Crystal record: Cd2AsH (P4/mmm)

Cd2AsH was built from Mg2AsH (P4/mmm; itself a randomly generated crystal) by replacing Mg by Cd.

PBEsol: plane-wave DFT (our DFT code), gave the structure
PET-OMAD-S: machine-learned potential, relaxed for itself
r2SCAN: meta-GGA DFT (our DFT code), relaxed for itself
PW91: plane-wave DFT (VASP), relaxed for itself

Computing times, on virtual CPUs of a shared Intel Xeon (Granite Rapids) server
Method | k-points | One run
PBEsol (our DFT code) | 9×9×10 | 12 s on 1 CPU
PW91 (VASP) | 9×9×10 | not given
r2SCAN (our DFT code) | 9×9×10 | 53 s on 1 CPU
HSE06+SOC (our DFT code) | 5×5×6 | 86 s on 8 CPUs
PET-OMAD-S | n/a | under 1 s on 1 CPU
One run is the wall time to compute the 4-atom cell from scratch, at fixed geometry with those k-points, plus any analysis of its bands, orbitals and charges, which differs between methods.

A machine-learned potential finds that this structure, once disturbed, distorts and gains at least 86 meV per atom. The density of states is a broadened average over interpolated bands, and can be 20% or more from the value at the Fermi level itself. The Fermi velocity is from interpolated bands, which at times puts it 10 to 20% too low.

data_Cd2AsH
_symmetry_space_group_name_H-M 'P4/mmm'
_symmetry_Int_Tables_number 123
_cell_length_a 4.362
_cell_length_b 4.362
_cell_length_c 3.749
_cell_angle_alpha 90
_cell_angle_beta 90
_cell_angle_gamma 90
loop_
_atom_site_label
_atom_site_fract_x
_atom_site_fract_y
_atom_site_fract_z
H1 0 0 0
Cd1 0 0.5 0
As1 0.5 0.5 0.5

At 0 K, PBEsol finds a vibration that is very soft or unstable. In PBEsol it is unstable against its elements.

Property | PBEsol | PET-OMAD-S | r2SCAN | PW91
Formation energy (eV/atom) | 0.184 | 0.170 | 0.141 | 0.196
Volume per atom (Å³) | 17.83 | 17.80 | 18.33 | 18.94
Bulk modulus (GPa) | 70 | 71 | 68 | n/a
Density of states at E_F (states/eV per atom) | 0.25 | n/a | 0.18 | 0.25
Shear modulus (GPa) | 13 | 24 | 12 | n/a
Highest phonon at Γ (cm⁻¹) | 551 | 591 | 551 | n/a
Mean Fermi velocity (10⁵ m/s) | 7.9 | n/a | 8.1 | 7.7

It has no band gap in PBEsol.